Relaxed structures: amorphous SiO2/HfO2 with an oxide layer of 75% Ra and 25% Po

Each slab has the added oxide between SiO2 below and HfO2 above. Learned potentials melted, quenched and relaxed it. DFT then relaxed only its middle, for up to 12 steps.

A slab (Hf24O106Po2Ra6Si24), relaxed in r2SCAN:
162
Lattice="10.5 0 0 0 10.5 0 0 0 30" pbc="T T F"
O 3.676 7.601 5.189
O 3.082 10.198 5.322
O 5.307 5.463 5.404
O 2.122 2.226 5.485
O 2.661 4.949 5.479
O 0.123 4.007 5.68
O 5.762 9.239 5.695
Si 3.829 6.07 5.786
O 0.396 0.261 5.913
O 7.866 4.524 5.937
O 7.292 7.121 5.929
Si 4.127 9.036 5.867
O 8.884 2.026 6.038
Si 1.704 3.715 6.042
O 8.358 9.813 5.992
Si 1.979 0.696 6.061
Si 6.698 5.622 6.285
Si 9.169 3.607 6.362
Si 7.172 8.71 6.361
Si 9.377 0.523 6.491
O 3.804 6.419 7.368
O 4.008 9.13 7.484
O 1.901 3.538 7.644
O 2.336 0.606 7.656
O 6.119 5.39 7.836
O 9.402 3.874 7.948
O 7.287 8.563 7.995
O 9.405 0.626 8.117
O 8.967 6.445 8.231
Si 3.455 10.267 8.48
Si 4.685 5.792 8.559
Si 9.754 5.168 8.852
O 0.86 5.498 8.905
Si 8.414 7.812 8.906
O 4.608 0.813 9.002
Si 2.044 4.284 9.035
O 3.588 4.77 9.256
O 9.599 8.889 9.36
Si 9.593 0.033 9.57
O 5.078 6.834 9.719
O 2.701 9.748 9.841
O 0.455 0.701 10.108
O 1.651 3.189 10.114
O 7.648 7.371 10.245
O 9.248 4.87 10.337
O 5.93 9.269 10.292
Si 5.277 0.235 10.456
O 8.415 0.561 10.492
Si 6.11 7.67 10.713
Po 1.61 7.44 10.817
O 6.112 1.516 10.9
Si 0.968 1.996 10.974
Si 2.701 10.329 11.42
Si 7.621 1.608 11.45
O 7.966 3.16 11.51
O 4.269 10.436 11.722
O 2.188 1.307 11.768
O 10.314 2.676 11.808
Si 9.456 4.094 11.813
O 0.38 5.078 12.086
O 5.918 7.219 12.219
O 1.827 9.165 12.177
O 2.461 6.455 12.349
O 7.645 0.839 12.894
O 10.332 0.395 13.063
Po 5.623 4.821 13.06
Si 1.177 5.859 13.236
O 8.933 4.483 13.344
Si 8.956 0.742 13.839
O 4.001 3.892 13.762
O 0.351 7.147 13.826
Hf 0.29 9.152 14.001
O 4.764 6.087 14.348
O 1.879 4.995 14.415
O 6.725 3.813 14.486
O 8.893 2.121 14.734
Si 8.364 3.736 14.675
O 8.937 9.868 14.762
Si 3.504 5.091 14.957
Ra 6.029 8.578 15.184
O 1.253 9.479 15.566
O 8.857 4.41 16.016
O 3.003 6.556 15.954
O 3.927 9.576 16.341
O 3.748 4.268 16.383
O 5.839 6.479 16.79
Hf 2.55 8.281 16.767
Ra 0.781 4.917 16.949
Ra 9.57 0.696 17.324
Ra 3.69 1.393 17.522
O 7.56 9.19 17.567
Hf 4.438 5.705 17.779
Ra 8.113 6.442 17.819
O 0.81 7.791 17.797
O 1.195 2.386 17.91
O 3.647 7.477 18.35
O 2.523 4.756 19.287
O 5.67 5.075 19.254
O 5.301 10.254 19.282
O 9.935 4.152 19.388
Hf 7.152 9.564 19.437
O 2.358 9.778 19.378
O 9.544 9.48 19.497
O 8.049 1.018 19.721
Hf 1.237 3.119 19.726
Hf 0.733 8.411 19.689
O 6.135 7.829 19.912
Hf 4.197 8.566 20.03
O 3.001 2.014 20.212
O 8.105 6.455 20.424
O 10.354 6.82 20.535
O 2.188 7.417 20.683
O 0.46 1.596 20.824
Ra 5.771 2.105 20.948
Hf 6.129 5.946 21.006
Hf 9.374 0.268 21.101
Hf 2.282 0.422 21.129
Hf 9.422 5.085 21.068
Hf 2.74 5.561 21.161
O 4.346 6.928 21.287
O 7.573 4.311 21.622
O 0.925 4.438 21.58
O 4.361 4.426 21.643
O 0.657 9.638 21.569
O 7.765 9.665 21.587
O 3.95 9.821 21.604
O 2.462 0.427 23.258
O 5.963 0.43 23.252
O 9.454 0.429 23.254
O 2.465 5.679 23.262
O 5.967 5.682 23.264
O 9.456 5.68 23.266
O 2.467 3.15 23.451
O 5.964 3.153 23.456
O 9.462 3.153 23.454
O 2.466 8.4 23.453
O 5.968 8.399 23.457
O 9.465 8.399 23.454
Hf 0.715 4.267 23.743
Hf 4.216 4.266 23.744
Hf 7.713 4.27 23.747
Hf 0.714 9.515 23.739
Hf 4.218 9.514 23.738
Hf 7.715 9.516 23.738
Hf 2.465 1.677 24.841
Hf 5.963 1.676 24.841
Hf 9.461 1.679 24.84
Hf 2.466 6.929 24.846
Hf 9.464 6.93 24.85
Hf 5.967 6.929 24.85
O 0.707 0.382 25.21
O 4.217 0.38 25.211
O 7.71 0.383 25.212
O 0.716 5.633 25.217
O 4.215 5.632 25.22
O 7.712 5.633 25.228
O 0.716 2.823 25.263
O 4.212 2.822 25.27
O 7.713 2.825 25.27
O 0.716 8.075 25.268
O 4.216 8.074 25.268
O 7.718 8.078 25.272

A slab (Hf24O106Po2Ra6Si24), relaxed in r2SCAN:
162
Lattice="10.5 0 0 0 10.5 0 0 0 30" pbc="T T F"
O 2.317 4.683 5.182
O 10.159 4.002 5.345
O 4.77 3.497 5.376
O 4.715 6.122 5.453
O 7.372 3.883 5.735
Si 3.841 4.795 5.775
O 1.594 2.268 5.956
Si 1.159 3.825 5.971
O 6.919 7.622 5.987
O 6.469 1.469 6.208
O 2.811 0.039 6.329
Si 6.066 3.047 6.259
Si 8.874 3.632 6.296
O 8.157 9.908 6.329
Si 5.41 7.195 6.463
O 4.389 8.449 6.531
O 8.982 2.022 6.59
O 9.612 7.793 6.743
Si 7.846 0.887 6.886
Si 8.081 8.376 6.87
Si 2.26 1.358 7.105
Si 3.17 9.232 7.222
O 3.602 4.779 7.374
O 1.856 8.238 7.388
O 1.033 4.197 7.558
O 8.996 4.578 7.619
O 5.712 3.369 7.831
O 3.384 2.216 7.917
Si 0.318 7.854 7.864
O 5.585 6.609 7.978
O 1.217 0.791 8.208
Si 4.162 3.597 8.316
O 7.567 8.204 8.43
O 7.768 0.681 8.471
Si 10.361 4.846 8.472
O 0.245 6.421 8.638
O 3.718 9.927 8.598
O 10.392 9.069 8.84
Si 7.473 9.733 9.319
Si 1.036 10.168 9.401
Si 5.509 6.738 9.628
O 5.993 10.209 9.845
O 4.026 3.271 9.898
O 10.149 4.424 9.987
O 1.996 8.918 9.983
Si 4.487 9.641 9.964
O 4.682 8.062 10.106
O 4.563 5.586 10.23
O 6.877 6.551 10.432
O 8.235 9.351 10.674
O 1.159 0.57 10.795
Po 8.885 7.04 10.768
Si 4.311 4.267 11.114
O 3.858 0.063 11.183
Si 1.527 8.216 11.377
O 2.11 6.747 11.46
O 10.466 8.305 11.627
Si 2.372 0.231 11.898
O 2.971 4.399 12.025
O 5.497 3.714 12.05
Ra 10.265 3.757 12.546
O 8.953 6.25 12.525
O 2.139 9.233 12.54
Ra 6.666 0.25 12.649
Si 2.652 5.852 12.708
O 2.317 1.321 13.065
O 4.069 6.481 13.139
O 6.086 8.266 13.164
O 7.757 3.146 13.278
Si 6.384 3.92 13.417
O 6.419 5.529 13.774
O 1.542 5.708 13.836
Si 5.518 6.924 13.793
Ra 0.011 8.006 14.429
Si 2.012 1.458 14.729
O 5.581 3.291 14.728
O 5.163 0.611 14.851
O 0.652 2.237 14.994
O 3.243 2.398 15.314
Po 3.946 9.07 15.311
O 5.122 7.195 15.366
O 2.135 10.47 15.375
Si 4.843 2.043 15.524
O 8.866 7.228 16.149
O 2.325 7.897 16.052
Ra 2.623 5.064 16.326
Ra 7.098 5.317 16.582
O 5.184 2.159 17.09
O 10.404 9.409 17.129
O 4.027 9.483 17.263
O 6.794 8.884 17.441
O 4.698 5.418 17.622
Hf 8.688 8.441 17.65
Hf 1.771 8.943 17.735
Ra 10.367 1.873 17.794
O 1.693 0.232 18.662
O 9.111 4.051 18.727
O 1.295 4.244 18.759
O 8.595 6.761 18.755
O 1.056 7.259 18.781
O 6.723 0.438 18.918
Hf 5.405 9.202 18.865
O 6.545 3.801 19.03
Hf 5.434 2.034 19.093
Hf 10.197 5.57 19.323
O 5.907 7.242 19.34
Hf 5.099 5.292 19.475
O 3.326 8.596 19.48
O 4.013 3.369 19.7
O 4.309 0.469 19.798
O 8.697 9.077 19.833
O 8.979 1.886 20.329
Hf 2.448 0.227 20.466
Hf 7.968 3.687 20.49
Hf 2.287 3.92 20.462
O 3.466 5.753 20.51
Hf 2.206 7.343 20.529
Hf 7.583 7.269 20.522
Hf 7.838 0.273 20.571
O 1.579 2.041 20.9
O 8.964 5.521 20.888
O 6.471 2.074 21.002
O 1.028 5.591 20.995
O 6.409 9.103 20.996
O 6.478 5.486 21.055
O 1.297 9.11 21.067
O 2.399 0.313 22.655
O 7.65 0.306 22.663
O 2.397 3.815 22.66
O 7.647 3.812 22.663
O 2.392 7.322 22.657
O 7.644 7.311 22.662
O 5.124 0.313 22.856
O 10.373 0.314 22.85
O 5.124 3.813 22.857
O 10.371 3.815 22.851
O 5.119 7.313 22.854
O 10.368 7.316 22.851
Hf 0.989 2.064 23.14
Hf 6.239 2.062 23.149
Hf 0.986 5.567 23.142
Hf 6.236 5.565 23.147
Hf 0.988 9.065 23.139
Hf 6.237 9.063 23.147
Hf 3.652 0.312 24.241
Hf 8.907 0.31 24.243
Hf 3.652 3.812 24.244
Hf 8.904 3.812 24.244
Hf 3.649 7.314 24.242
Hf 8.902 7.313 24.243
O 2.36 2.065 24.612
O 7.613 2.065 24.618
O 2.357 5.569 24.613
O 7.61 5.565 24.617
O 2.359 9.069 24.613
O 7.61 9.062 24.62
O 4.801 2.062 24.669
O 10.053 2.062 24.664
O 4.797 5.564 24.67
O 10.05 5.564 24.666
O 4.8 9.061 24.669
O 10.052 9.063 24.666

A slab (Hf24O106Po2Ra6Si24), relaxed in r2SCAN:
162
Lattice="10.5 0 0 0 10.5 0 0 0 30" pbc="T T F"
O 1.498 8.148 5.173
O 4.139 8.991 5.303
O 9.318 9.075 5.275
O 6.758 9.815 5.542
O 3.448 6.298 5.593
Si 2.994 7.885 5.776
Si 0.307 8.926 5.964
O 0.81 10.486 6.067
Si 5.265 9.789 6.229
Si 8.231 9.89 6.201
O 5.073 0.924 6.403
O 8.931 0.849 6.592
O 4.364 3.748 6.633
O 0.397 2.699 6.845
Si 3.603 5.219 6.854
Si 0.012 1.104 6.955
Si 4.455 2.186 7.24
O 2.082 4.79 7.284
O 2.952 1.601 7.439
O 2.825 8.132 7.384
O 10.45 8.149 7.382
O 5.263 8.869 7.606
O 8.076 9.159 7.634
Si 1.056 3.74 7.954
O 4.382 6.175 7.961
O 8.307 6.559 8.053
Si 4.171 7.804 8.242
Si 9.045 8.014 8.212
O 0.596 0.721 8.454
O 5.297 2.321 8.639
Si 2.056 1.378 8.772
O 6.665 4.502 8.754
O 10.365 4.466 8.76
O 1.803 2.933 9.167
Si 7.595 5.737 9.302
Si 6.375 3.123 9.512
O 7.686 2.182 9.582
O 3.917 8.034 9.789
O 9.374 8.293 9.765
O 2.659 0.545 10.007
O 6.67 6.732 10.202
Si 10.076 4.366 10.347
O 8.69 5.224 10.416
O 9.115 0.316 10.698
Si 8.56 1.801 10.896
O 9.771 2.889 10.965
O 5.966 3.586 11.014
Si 9.015 9.24 11.022
O 0.828 5.017 11.107
Si 3.683 7.87 11.375
O 7.452 8.947 11.405
Si 2.552 0.273 11.613
Si 6.705 7.489 11.643
O 2.852 6.55 11.756
O 3 9.237 11.902
O 5.162 7.856 12.053
O 7.53 1.899 12.171
O 3.08 3.949 12.238
Si 2.024 5.207 12.208
O 10.073 8.88 12.192
O 1.099 0.503 12.272
O 3.635 1.274 12.295
Si 6.628 3.278 12.484
O 7.349 6.883 12.954
Si 3.696 2.702 13.114
Si 0.093 10.093 13.232
O 7.567 4.25 13.303
O 5.32 2.848 13.38
O 1.26 5.355 13.606
Po 9.237 6.027 13.706
O 9.269 0.258 13.851
Ra 6.16 10.033 13.858
O 2.934 2.545 14.5
O 0.878 9.547 14.531
O 9.178 7.493 15.033
O 9.604 4.706 15.228
Po 1.391 3.894 15.443
Ra 8.038 2.424 15.573
Hf 9.728 9.593 15.895
O 4.934 9.011 15.971
O 7.721 9.952 16.058
O 2.381 5.366 16.183
O 5.401 1.153 16.326
Ra 2.613 0.027 16.554
O 10.136 0.931 16.695
Ra 4.855 6.206 16.721
O 6.029 3.661 17.044
Si 4.988 2.436 17.229
O 3.396 2.798 17.217
O 0.212 8.685 17.273
Hf 6.186 9.809 17.317
O 0.833 3.435 17.481
Ra 9.857 6.169 17.551
O 6.291 7.902 18.045
O 8.303 2.546 18.337
Hf 10.232 1.982 18.452
O 5.261 1.995 18.775
Hf 2.682 3.751 18.948
O 1.272 0.668 19.025
O 4.646 10.034 19.018
O 7.757 5.147 19.077
O 1.702 5.548 19.08
O 7.424 9.963 19.11
O 4.561 4.614 19.161
Hf 6.718 3.383 19.334
Ra 1.369 8.5 19.805
Hf 5.777 8.468 19.878
O 0.963 3.226 20.016
O 4.067 7.388 20.017
O 9.965 6.635 20.331
O 9.75 1.491 20.403
O 3.194 2.226 20.413
Hf 4.734 0.874 20.586
O 6.634 1.843 20.747
Hf 8.161 0.316 20.789
Hf 0.808 5.14 20.843
Hf 1.396 1.29 20.924
Hf 4.66 5.703 20.863
Hf 8.161 5.861 20.865
O 6.477 6.995 20.989
O 6.354 4.471 21.226
O 2.825 4.785 21.318
O 2.784 10.275 21.272
O 9.535 4.381 21.4
O 9.656 9.598 21.373
O 6.144 9.849 21.352
O 1.02 0.536 22.967
O 4.505 0.528 22.961
O 8.025 0.53 22.966
O 1.021 5.785 22.961
O 4.521 5.781 22.965
O 8.003 5.784 22.966
O 4.514 3.252 23.148
O 1.015 3.262 23.164
O 8.01 3.258 23.154
O 1.02 8.508 23.154
O 4.518 8.504 23.156
O 8.021 8.508 23.163
Hf 2.768 4.375 23.445
Hf 6.26 4.377 23.449
Hf 9.762 4.373 23.447
Hf 2.769 9.626 23.447
Hf 6.268 9.619 23.445
Hf 9.772 9.627 23.453
Hf 4.512 1.788 24.542
Hf 8.013 1.791 24.544
Hf 1.02 7.041 24.544
Hf 4.517 7.037 24.548
Hf 1.016 1.789 24.55
Hf 8.016 7.037 24.55
O 2.764 0.497 24.922
O 6.263 0.497 24.909
O 9.77 0.499 24.924
O 2.769 5.748 24.916
O 6.262 5.745 24.927
O 9.765 5.748 24.913
O 2.769 2.94 24.973
O 6.26 2.938 24.973
O 9.758 2.938 24.972
O 2.767 8.19 24.974
O 6.267 8.187 24.976
O 9.772 8.188 24.976

A slab (Hf24O106Po2Ra6Si24), relaxed in r2SCAN:
162
Lattice="10.5 0 0 0 10.5 0 0 0 30" pbc="T T F"
O 9.98 6.447 5.228
O 8.835 9.25 5.249
O 1.002 4.284 5.574
O 8.344 1.584 5.655
Si 9.176 7.733 5.867
O 4.013 0.08 6.03
O 3.7 4.014 5.992
O 8.813 4.104 5.97
O 5.351 8.254 6.022
O 2.123 1.965 6.095
Si 10.143 5.045 6.069
O 7.734 7.048 6.059
Si 8.335 0.041 6.178
O 6.27 3.27 6.24
Si 2.203 3.553 6.4
Si 7.845 2.907 6.491
O 1.362 9.98 6.454
O 6.756 10.362 6.517
O 5.545 5.747 6.61
Si 5.262 9.753 6.646
Si 2.582 0.539 6.682
Si 6.294 7.138 6.74
Si 5.084 4.227 6.808
O 10.095 8.07 7.163
O 9.394 0.018 7.433
Si 0.196 9.522 7.519
O 10.331 5.324 7.671
O 1.98 3.914 7.988
O 7.871 2.614 8.106
O 4.989 9.603 8.233
O 2.798 0.661 8.281
O 6.611 7.559 8.287
O 4.756 4.007 8.377
Si 0.583 4.335 8.717
O 10.26 2.956 8.89
O 0.914 9.46 8.967
Si 5.874 8.672 9.208
Si 8.752 2.765 9.427
Si 2.08 10.464 9.54
O 5.787 1.82 9.649
Si 4.892 3.189 9.808
O 2.189 7.104 9.79
O 6.78 9.799 9.959
O 0.891 4.811 10.232
O 4.932 7.811 10.201
O 8.367 1.453 10.29
O 3.432 2.769 10.349
O 8.357 4.072 10.293
O 3.14 9.56 10.324
Si 6.858 0.871 10.433
Si 3.311 7.932 10.459
O 1.552 1.022 10.628
O 9.083 6.55 10.644
O 5.539 4.085 10.997
Si 8.645 5.175 11.437
Po 10.477 7.807 11.362
O 9.272 9.429 11.402
Si 2.612 1.945 11.491
Si 1.004 4.493 11.818
O 6.464 0.87 12.02
O 3.217 7.841 12.116
O 1.632 3.061 12.216
O 9.946 4.674 12.342
O 7.315 5.406 12.325
O 3.53 1.082 12.486
Si 5.827 4.651 12.501
O 1.887 5.652 12.549
Po 5.064 9.89 12.468
O 6.94 8.624 12.646
O 4.641 5.773 12.804
Si 8.486 9.075 12.869
Si 3.21 6.493 13.033
O 9.494 7.716 13.177
O 5.934 3.746 13.789
O 8.666 10.077 14.075
O 5.187 9.916 14.396
O 3.045 7.14 14.487
Ra 6.947 1.484 14.888
Ra 6.632 7.204 15.109
O 2.639 4.879 15.712
Si 2.913 6.43 16.011
Ra 0.249 3.759 16.258
Ra 9.998 9.636 16.438
Ra 3.361 9.944 16.39
Ra 4.867 3.886 16.598
O 4.431 6.759 16.611
O 8.697 1.822 16.727
O 8.52 7.161 16.7
O 1.709 7.194 16.763
O 1.326 1.156 16.991
O 5.172 1.263 17.002
O 6.628 5.624 18.415
O 10.266 5.587 18.461
O 6.653 2.968 18.625
O 3.19 5.574 18.596
Hf 8.438 6.842 18.608
O 6.562 8.148 18.566
Hf 8.48 1.829 18.675
O 3.242 2.871 18.659
O 10.35 2.922 18.687
O 10.3 8.129 18.657
O 3.251 8.169 18.709
O 3.309 0.376 18.77
Hf 1.564 1.555 18.93
Hf 1.475 6.801 18.872
Hf 4.908 6.798 18.883
O 9.786 0.316 19.033
Hf 5.106 1.464 19.025
O 7.041 0.439 19.143
Hf 3.197 4.204 20.192
Hf 6.724 4.287 20.157
Hf 10.215 4.289 20.177
O 8.453 5.426 20.246
Hf 6.608 9.298 20.206
Hf 10.331 9.338 20.242
Hf 3.232 9.465 20.24
O 1.47 0.066 20.364
O 1.449 5.38 20.391
O 4.969 5.362 20.354
O 4.987 0.021 20.503
O 8.48 2.861 20.594
O 1.487 8.043 20.636
O 4.971 8.004 20.646
O 8.456 8.337 20.556
O 4.983 2.834 20.654
O 1.505 2.852 20.664
O 3.218 3.988 22.317
O 6.723 3.992 22.319
O 10.22 3.989 22.313
O 3.233 9.242 22.324
O 6.729 9.243 22.329
O 10.224 9.238 22.326
O 3.224 1.466 22.514
O 6.725 1.469 22.52
O 10.225 1.464 22.508
O 3.224 6.718 22.511
O 6.724 6.719 22.519
O 10.225 6.718 22.512
Hf 1.474 2.583 22.798
Hf 4.973 2.584 22.805
Hf 8.476 2.584 22.801
Hf 1.475 7.834 22.806
Hf 4.976 7.835 22.811
Hf 8.476 7.837 22.811
Hf 3.226 0 23.905
Hf 6.726 0.001 23.91
Hf 10.227 0.002 23.904
Hf 3.221 5.248 23.898
Hf 6.723 5.249 23.903
Hf 10.222 5.247 23.896
O 1.473 1.151 24.329
O 4.973 1.151 24.334
O 8.479 1.152 24.331
O 1.471 3.958 24.267
O 4.972 3.958 24.272
O 8.473 3.96 24.27
O 1.473 6.398 24.327
O 4.97 6.398 24.334
O 8.475 6.399 24.331
O 1.478 9.209 24.275
O 4.976 9.211 24.28
O 8.476 9.21 24.283

A slab (Hf24O106Po2Ra6Si24), relaxed in r2SCAN:
162
Lattice="10.5 0 0 0 10.5 0 0 0 30" pbc="T T F"
O 6.786 10.088 5.266
O 1.712 0.873 5.394
O 9.535 0.22 5.471
O 4.285 0.281 5.459
O 4.627 8.132 5.525
O 7.779 2.079 5.825
O 3.583 2.873 5.818
O 4.343 5.45 5.773
O 2.183 6.984 5.841
Si 5.308 9.598 5.877
Si 8.001 0.454 6.004
Si 3.167 1.306 6.027
Si 0.483 0.132 6.206
Si 3.774 6.914 6.237
O 9.868 6.897 6.15
O 8.024 4.979 6.417
O 0.832 9.074 6.479
Si 4.42 4.039 6.601
Si 0.841 7.464 6.629
Si 7.532 3.424 6.749
O 5.934 3.531 6.807
Si 8.569 6.41 7.04
O 7.524 7.674 7.282
O 5.565 9.463 7.474
O 7.997 10.326 7.533
O 3.092 1.121 7.632
O 0.487 0.898 7.653
O 3.866 6.94 7.881
Si 7.041 9.083 8.035
O 8.294 2.97 8.101
O 3.903 4.361 8.115
O 1.005 6.893 8.152
Si 1.804 0.98 8.598
O 9.058 6.115 8.55
Si 3.947 5.738 8.988
Si 10.258 6.947 9.278
O 2.133 10.132 9.487
O 7.045 1.193 9.609
O 1.874 2.213 9.641
Si 7.91 2.542 9.613
O 6.879 9.088 9.639
O 9.887 8.422 9.664
O 5.365 5.737 9.807
O 2.814 6.166 10.089
O 4.739 0.151 10.202
O 6.905 3.63 10.228
Si 6.334 10.461 10.326
O 9.205 2.339 10.584
Si 3.296 10.087 10.632
O 10.336 5.991 10.655
Si 6.371 5 10.827
Si 2.282 2.326 11.209
O 7.644 5.934 11.181
O 3.558 8.572 11.151
Si 2.723 7.126 11.433
O 3.419 3.45 11.525
O 2.726 0.777 11.693
Si 9.189 5.763 11.763
O 6.839 10.39 11.848
O 0.958 2.858 11.925
Ra 10.014 9.468 11.922
Si 9.844 2.781 12.03
O 5.604 4.692 12.247
O 1.451 7.704 12.159
O 9.308 4.269 12.4
O 3.478 6.107 12.499
Si 4.002 4.571 12.573
O 9.126 6.866 12.975
O 9.595 1.693 13.184
Si 6.537 10.037 13.414
O 5.455 8.862 13.61
Po 7.133 7.234 13.705
O 7.895 9.161 13.89
O 6.287 0.961 14.136
O 3.766 4.031 14.077
Ra 2.875 8.985 14.457
O 1.541 2.717 14.84
Hf 10.39 1.596 15.123
Si 2.771 3.631 15.332
O 0.428 10.241 15.276
O 7.426 6.712 15.553
O 8.514 2.042 15.908
Po 5.614 1.618 15.992
O 4.049 7.25 15.951
O 2.227 4.935 16.111
O 4.67 0.002 16.286
O 3.806 2.858 16.36
O 1.265 8.023 16.842
O 0.244 1.536 17.14
Ra 5.899 4.853 17.205
Hf 2.669 6.61 17.164
Ra 9.736 5.83 17.298
Hf 0.513 9.869 17.431
Ra 5.991 8.507 17.473
Hf 8.815 1.708 17.834
O 8.982 10.112 17.951
O 6.673 2.132 18.346
O 2.154 10.457 18.274
O 4.185 6.396 18.502
O 7.39 6.381 18.506
O 9.057 3.499 18.652
O 1.567 5.784 18.729
Ra 2.458 2.636 19.247
O 0.291 9.075 19.526
O 4.159 9.235 19.537
O 7.03 9.755 19.587
O 10.062 1.229 19.723
O 9.694 6.253 19.866
O 5.385 4.335 19.995
Hf 2.243 9.589 20.08
Hf 8.97 9.889 20.14
Hf 6.338 2.551 20.397
Hf 7.789 6.318 20.381
Hf 4.33 6.038 20.464
Hf 9.525 2.952 20.576
Hf 1.027 5.986 20.586
O 5.202 1.09 20.719
O 0.556 4.044 20.772
O 5.822 7.404 20.768
Hf 5.533 9.562 20.828
O 2.433 0.746 21.047
O 7.96 1.27 21.016
O 7.89 4.253 21.029
O 2.848 4.818 21.034
O 2.504 7.624 20.957
O 8.329 8.131 21.092
O 4.156 2.695 22.673
O 9.407 2.691 22.669
O 4.157 6.193 22.672
O 9.406 6.189 22.67
O 4.156 9.692 22.672
O 9.405 9.689 22.671
O 1.628 2.691 22.869
O 6.878 2.69 22.867
O 1.628 6.192 22.867
O 6.877 6.19 22.865
O 1.628 9.692 22.868
O 6.877 9.691 22.866
Hf 2.74 0.942 23.156
Hf 7.99 0.94 23.152
Hf 2.741 4.444 23.156
Hf 7.991 4.44 23.152
Hf 2.742 7.942 23.155
Hf 7.99 7.941 23.153
Hf 0.153 2.69 24.256
Hf 5.405 2.69 24.258
Hf 0.153 6.19 24.256
Hf 5.404 6.19 24.256
Hf 0.154 9.689 24.257
Hf 5.404 9.69 24.257
O 4.107 0.944 24.63
O 9.356 0.943 24.628
O 4.107 4.447 24.632
O 9.357 4.442 24.629
O 4.107 7.943 24.631
O 9.356 7.941 24.628
O 1.299 0.94 24.68
O 6.549 0.94 24.679
O 1.297 4.441 24.678
O 6.549 4.439 24.678
O 1.299 7.941 24.68
O 6.55 7.94 24.676

A slab (Hf24O106Po2Ra6Si24), relaxed in r2SCAN:
162
Lattice="10.5 0 0 0 10.5 0 0 0 30" pbc="T T F"
O 9.969 1.146 5.549
O 10.209 9.089 5.461
O 5.078 9.391 5.526
O 7.659 10.104 5.452
O 5.818 1.536 5.566
O 4.571 6.675 5.643
O 2.568 8.235 5.662
O 1.618 2.688 5.812
Si 6.171 0 6.027
O 4.926 4.071 6.013
Si 9.177 10.267 5.982
O 2.42 5.132 6.053
Si 4.148 8.184 6.116
O 7.561 3.459 6.201
Si 1.2 8.951 6.176
O 1.77 10.483 6.188
Si 0.911 1.338 6.318
Si 6.017 2.934 6.406
Si 4.015 5.354 6.431
Si 1.333 4.062 6.646
O 10.188 4.301 6.653
Si 8.727 3.839 7.29
O 0.701 8.116 7.48
O 9.097 10.41 7.622
O 6.209 0.022 7.657
O 4.386 8.223 7.739
O 0.667 1.459 7.918
O 5.759 2.565 7.976
O 4.184 5.686 8.04
O 1.819 3.884 8.168
O 8.077 5.046 8.152
O 8.884 2.545 8.264
Si 9.695 1.157 8.508
Si 5.887 1.155 8.767
Si 4.749 7.035 8.799
O 6.361 6.863 9.009
Si 0.97 7.788 9.014
O 1.682 6.37 9.181
O 9.875 7.573 9.318
Si 1.664 4.764 9.502
Si 7.245 5.561 9.451
O 4.596 0.559 9.553
O 1.465 9.077 9.87
O 10.04 0.606 9.976
O 7.038 1.449 9.97
O 6.274 4.383 10.048
O 4.161 7.024 10.335
O 0.392 4.317 10.361
O 2.987 4.616 10.4
O 2.156 0.986 10.491
Si 0.919 10.466 10.605
O 8.165 6.161 10.665
Si 9.231 7.398 10.75
Si 3.753 0.978 10.906
O 4.303 2.558 11.025
O 8.891 3.135 11.268
Si 5.449 3.662 11.264
Si 3.593 5.81 11.283
O 8.527 8.755 11.292
Si 7.753 1.985 11.378
O 10.476 7.11 11.717
Si 10.377 3.651 11.795
O 4.819 4.994 12.06
O 0.306 10.022 12.081
O 8.285 0.716 12.213
O 6.541 2.834 12.183
O 3.824 0.158 12.259
O 2.477 6.357 12.296
O 0.621 2.412 12.431
Si 9.138 9.833 12.432
Si 0.889 6.387 12.829
O 0.223 4.894 12.893
Ra 6.882 7.184 13.34
Po 2.579 2.533 13.69
O 7.896 4.834 13.812
O 8.943 9.144 13.821
Po 2.171 9.27 13.99
O 1.013 7.373 14.104
Hf 6.356 3.837 14.442
O 4.474 2.849 14.484
O 2.254 0.728 14.712
O 1.736 3.479 15.165
O 6.237 8.44 15.436
O 5.749 5.455 15.492
O 7.182 2.601 15.556
Ra 9.587 3.651 15.834
O 2.013 9.061 15.956
O 10.213 0.938 16.089
Ra 9.008 8.806 16.44
Ra 5.404 0.588 16.465
O 3.749 6.989 16.624
Hf 5.792 7.089 16.77
Ra 3.709 4.206 16.943
Hf 1.237 0.599 17.125
O 7.733 6.51 17.299
Hf 2.238 7.652 17.666
O 2.907 1.698 17.759
O 0.565 6.499 17.8
O 6.448 8.914 18.146
O 0.643 9.365 18.098
O 6.147 2.174 18.307
O 0.561 1.822 18.608
O 5.574 5.957 18.647
O 3.207 9.116 18.616
O 2.67 5.952 19.012
Hf 7.679 6.211 19.231
O 9.261 5.043 19.366
O 8.875 7.87 19.554
Hf 2.229 2.141 19.707
Hf 0.656 5.742 19.684
O 8.864 10.394 19.674
O 3.776 3.601 19.777
Ra 8.843 2.49 19.872
Hf 7.207 9.261 19.885
Hf 5.381 2.309 20.034
Hf 10.419 9.242 19.979
O 3.837 0.907 20.228
Hf 4.369 5.738 20.191
O 1.198 3.896 20.478
Hf 3.379 9.439 20.512
O 1.431 0.154 20.576
O 6.434 0.501 20.63
O 6.39 4.044 20.602
O 6.609 7.428 20.625
O 1.029 7.572 20.557
O 3.843 7.541 20.737
O 5.064 2.229 22.233
O 10.313 2.227 22.228
O 5.067 5.728 22.232
O 10.319 5.73 22.231
O 5.067 9.23 22.233
O 10.316 9.232 22.231
O 2.342 2.229 22.43
O 7.593 2.228 22.428
O 2.346 5.727 22.429
O 7.595 5.728 22.426
O 2.345 9.229 22.429
O 7.594 9.229 22.435
Hf 1.231 0.477 22.714
Hf 6.482 0.478 22.718
Hf 1.232 3.978 22.715
Hf 6.481 3.978 22.715
Hf 1.233 7.478 22.715
Hf 6.483 7.478 22.717
Hf 3.817 2.228 23.82
Hf 9.068 2.227 23.816
Hf 3.819 5.726 23.819
Hf 9.068 5.727 23.816
Hf 3.819 9.228 23.818
Hf 9.071 9.227 23.819
O 2.674 0.478 24.241
O 5.115 0.48 24.19
O 7.925 0.48 24.244
O 10.367 0.479 24.188
O 2.672 3.979 24.244
O 5.114 3.977 24.189
O 7.923 3.978 24.239
O 10.364 3.978 24.186
O 2.675 7.479 24.241
O 5.116 7.476 24.189
O 7.924 7.475 24.243
O 10.366 7.479 24.187
